Relaxed surfaces of Ba4SiAl5AsO12 (I-4)

Miller indices refer to the conventional cell with roughly a = 9.5 Å, c = 9.5 Å. A slab's termination, or an adsorbate's site, needn't be the most stable one. Unless it was free, the lattice is the bulk crystal's, which may come from another functional.

A (100) slab (15 Al, 3 As, 12 Ba, 36 O and 3 Si atoms), relaxed in r2SCAN:
69
Lattice="9.4727 0 0 0 9.5144 0 0 0 30.0882" pbc="T T F"
Ba 4.554 1.661 8.272
Ba 6.257 6.813 8.603
O 6.05 9.188 8.722
O 0.653 3.17 8.964
O 0.256 5.948 8.991
O 2.873 0.32 9.057
Al 1.427 4.672 9.107
As 3.816 4.737 9.657
O 7.817 1.585 10.03
Al 7.073 0.008 10.094
Al 9.408 2.298 10.257
Al 0.016 7.085 10.268
O 7.974 7.988 10.269
O 1.438 8.056 10.444
Si 2.154 9.505 10.423
O 1.052 1.092 10.884
O 6.148 0.158 11.625
O 9.135 3.3 11.73
O 3.203 9.404 11.722
O 0.008 6.237 11.827
Ba 6.588 2.753 12.107
Ba 2.737 6.657 12.223
Al 4.713 9.508 12.614
Al 9.378 4.732 12.682
Ba 7.645 7.766 13.098
Ba 1.75 1.855 13.256
O 4.906 8.021 13.525
O 4.609 1.454 13.582
O 1.374 4.557 13.591
O 7.906 4.91 13.683
O 6.147 3.4 14.876
O 3.252 6.215 14.855
As 9.35 0 15.044
Al 2.313 4.757 15.044
Si 7.03 4.757 15.044
Al 4.707 7.145 15.024
Al 4.707 2.369 15.064
O 3.252 3.299 15.233
O 6.147 6.114 15.212
O 7.906 4.605 16.405
O 1.374 4.957 16.497
O 4.609 8.061 16.506
O 4.906 1.494 16.563
Ba 1.75 7.66 16.832
Ba 7.645 1.749 16.99
Al 9.378 4.782 17.406
Al 4.713 0.006 17.474
Ba 2.737 2.857 17.865
Ba 6.588 6.762 17.981
O 0.008 3.277 18.262
O 3.203 0.11 18.366
O 9.135 6.215 18.358
O 6.148 9.357 18.463
O 1.052 8.422 19.204
O 1.438 1.458 19.644
Si 2.154 0.009 19.665
O 7.974 1.526 19.819
Al 0.016 2.43 19.82
Al 9.408 7.216 19.831
Al 7.073 9.506 19.994
O 7.817 7.929 20.058
As 3.816 4.778 20.431
Al 1.427 4.842 20.981
O 2.873 9.194 21.031
O 0.256 3.567 21.097
O 0.653 6.345 21.124
O 6.05 0.326 21.366
Ba 6.257 2.701 21.485
Ba 4.554 7.853 21.816

A (100) slab (15 Al, 3 As, 12 Ba, 36 O and 3 Si atoms), relaxed in r2SCAN:
69
Lattice="9.4727 0 0 0 9.5144 0 0 0 31.9188" pbc="T T F"
O 2.168 4.91 8.215
Al 0.766 4.818 9.154
Ba 3.242 6.955 9.212
Ba 3.113 2.69 9.29
O 0.456 3.248 9.709
O 0.043 6.235 9.685
O 3.183 0.115 9.938
O 7.821 1.633 10.87
Al 9.385 2.387 11.107
Al 9.421 7.136 11.145
O 1.482 8.053 11.175
Si 2.265 9.492 11.241
As 4.18 4.788 11.348
O 8.055 8.182 11.328
Al 7.283 0.138 11.4
O 1.232 1.23 11.437
O 6.056 0.222 12.56
O 9.142 3.296 12.596
O 3.14 9.412 12.644
O 9.427 6.232 12.657
Ba 6.339 3.039 12.889
Ba 2.609 6.723 13.298
Al 9.332 4.738 13.548
Al 4.644 0.028 13.571
Ba 1.749 1.937 14.074
Ba 7.559 7.672 14.096
O 4.526 1.523 14.446
O 1.289 4.597 14.515
O 4.848 8.091 14.522
O 7.875 4.911 14.589
O 6.114 3.402 15.803
O 3.188 6.215 15.826
Al 4.657 2.386 15.946
As 9.419 0 15.959
Al 2.244 4.757 15.959
Si 7.001 4.757 15.959
Al 4.657 7.129 15.972
O 3.188 3.299 16.092
O 6.114 6.112 16.116
O 7.875 4.603 17.33
O 4.848 1.423 17.396
O 1.289 4.917 17.404
O 4.526 7.992 17.473
Ba 7.559 1.842 17.823
Ba 1.749 7.578 17.845
Al 4.644 9.486 18.348
Al 9.332 4.776 18.371
Ba 2.609 2.792 18.62
Ba 6.339 6.475 19.03
O 3.14 0.103 19.275
O 9.427 3.283 19.261
O 9.142 6.219 19.323
O 6.056 9.293 19.358
O 1.232 8.284 20.481
Al 7.283 9.377 20.519
O 8.055 1.332 20.591
As 4.18 4.726 20.57
Si 2.265 0.022 20.678
O 1.482 1.461 20.744
Al 9.421 2.379 20.774
Al 9.385 7.127 20.812
O 7.821 7.881 21.049
O 3.183 9.399 21.981
O 0.043 3.279 22.233
O 0.456 6.266 22.21
Ba 3.113 6.824 22.629
Ba 3.242 2.56 22.707
Al 0.766 4.696 22.765
O 2.168 4.605 23.704

A (101) slab (10 Al, 2 As, 8 Ba, 24 O and 2 Si atoms), relaxed in r2SCAN with the first 17 atoms held:
46
Lattice="8.2277 0 0 2.7265 7.7628 0 0 0 27.5885" pbc="T T F"
Al 4.15 0.015 11.279
Al 1.403 3.92 11.296
Ba 7.202 1.579 12.084
O 2.892 3.842 12.199
O 6.451 6.355 12.161
O 4.367 1.283 12.455
O 8.386 4.16 12.47
O 5.644 3.731 12.593
Al 4.16 2.933 12.976
Al 6.889 4.882 12.967
As 0.048 0.034 14.646
Ba 9.901 4.816 14.613
O 7.073 5.281 14.646
Ba 5.952 7.743 14.618
O 3.803 2.896 14.732
Si 4.162 2.949 16.324
Al 6.887 4.895 16.32
Ba 4.282 0.726 7.829
O 1.835 1.569 7.914
Ba 8.965 3.875 7.884
O 9.027 6.649 8.101
As 5.747 3.578 8.297
Al 1.411 1.039 9.496
Si 9.578 6.819 9.584
O 2.783 7.624 9.822
O 2.866 0.201 10.109
O 9.862 5.29 10.19
O 0.965 2.482 10.422
O 8.464 7.625 10.504
Ba 4.45 5.456 10.551
O 5.553 3.741 16.676
O 4.31 1.421 16.879
O 8.355 4.144 16.881
Ba 7.252 1.55 17.134
O 2.969 3.761 17.084
O 6.429 6.378 17.137
Al 4.226 0.041 18.029
Al 1.434 3.927 18.014
Ba 4.435 5.509 18.682
O 8.548 7.709 18.673
O 1.051 2.456 18.84
O 1.85 5.22 19.078
O 2.976 0.192 19.237
Al 1.493 0.96 19.425
Al 9.633 6.792 19.64
O 2.968 7.603 19.629

A (110) slab (10 Al, 2 As, 8 Ba, 24 O and 2 Si atoms), relaxed in r2SCAN with the first 17 atoms held:
46
Lattice="8.2277 0 0 -2.7747 7.7457 0 0 0 27.637" pbc="T T F"
Al 4.114 0 11.325
Si -1.387 3.873 11.325
Ba 4.352 6.287 12.088
O 3.676 1.434 12.199
O 0.007 3.991 12.166
O 5.635 3.621 12.397
O 1.524 6.49 12.508
O 2.826 4.033 12.609
Al 4.101 2.909 12.992
Al 1.338 4.847 13.009
Ba 0.403 7.743 14.628
As 0 0 14.689
O 4.319 2.522 14.677
Ba 7.153 2.991 14.749
O 0.918 4.916 14.7
Al 4.112 2.894 16.368
Al 1.355 4.842 16.385
Ba 6.178 3.821 7.794
Ba 1.528 7.129 7.914
O 6.168 1.258 8.01
O -0.939 6.118 8.002
As 2.957 4.183 8.324
Al 6.806 0.969 9.573
Al -1.367 6.708 9.553
O 0.107 0.126 9.909
O 0.062 7.563 10.16
O 7.065 2.653 10.276
O 5.647 0.065 10.527
Ba 1.659 2.257 10.576
O -1.768 5.257 10.573
O 2.836 4.006 16.818
O 5.593 3.579 16.947
O 1.488 6.508 17.007
O 3.725 1.356 17.182
O 0.13 3.915 17.213
Ba 4.499 6.179 17.195
Si 4.056 0.001 18.04
Al -1.38 3.92 18.113
Ba 1.594 2.323 18.665
O 5.476 0.157 18.837
O -1.788 5.435 18.799
O 0.049 7.622 19.072
Al 6.844 1.017 19.344
O 7.105 2.667 19.309
O 0.081 0.173 19.374
Al -1.365 6.78 19.779

A (112) slab (15 Al, 3 As, 12 Ba, 36 O and 3 Si atoms), relaxed in r2SCAN with the first 28 atoms held:
69
Lattice="8.2277 0 0 0 13.4554 0 0 0 27.3373" pbc="T T F"
Al 1.437 1.679 11.313
Al 1.419 11.759 11.308
O 1.857 13.444 11.382
O 4.521 4.205 11.692
O 4.6 9.218 11.773
Ba 6.551 10.855 12.683
Ba 6.651 2.6 12.753
O 3.957 6.739 12.86
O 1.251 2.18 12.956
O 1.266 11.164 12.992
Al 4.164 5.048 13.232
Al 4.174 8.424 13.247
Ba 1.123 6.667 13.329
O 2.68 4.548 13.962
O 2.641 9.019 13.96
As 5.549 0 14.212
Ba 2.372 0.061 14.209
Al 1.436 3.364 14.212
Si 1.436 10.092 14.212
O 8.165 4.238 14.283
O 0.041 9.251 14.33
O 5.432 4.648 14.359
O 5.45 8.807 14.372
Al 6.921 5.031 15.181
Al 6.938 8.407 15.185
O 7.358 6.717 15.255
O 1.873 2.49 15.646
O 1.795 10.933 15.564
O 7.561 2.867 7.991
Ba 1.037 4.297 8.801
Ba 1.363 9.157 8.852
O 6.544 0.176 8.983
O 3.774 8.837 9.1
Al 6.951 1.919 9.242
O 3.781 4.508 9.181
Ba 3.901 0.088 9.677
Al 6.823 12.136 9.673
O 5.346 2.356 10.022
O 5.398 11.285 10.03
Ba 4.896 6.735 10.13
Si 4.121 3.433 10.298
Al 4.138 10.025 10.292
As 8.185 6.927 10.365
O 2.684 11.03 10.384
O 8.168 11.455 10.43
O 2.797 2.429 10.471
O 8.13 2.003 10.573
Ba 3.814 4.246 16.518
Ba 3.817 9.22 16.598
O 1.309 0.052 16.788
O 6.69 4.406 16.813
O 6.708 8.874 16.882
Ba 6.791 0.183 17.062
Al 1.438 11.794 17.092
Al 1.461 1.778 17.162
As 2.499 6.78 17.538
O 8.095 2.284 17.684
O 8.092 11.385 17.691
Al 6.85 10.283 17.776
Si 7.004 3.434 18.109
O 2.724 11.338 18.156
O 2.741 2.179 18.273
O 5.6 2.521 18.263
Ba 7.784 6.549 18.252
O 5.461 10.787 18.6
Al 4.24 1.635 18.733
Al 4.182 11.883 18.749
O 4.622 0.022 19.088
O 7.349 4.341 19.333
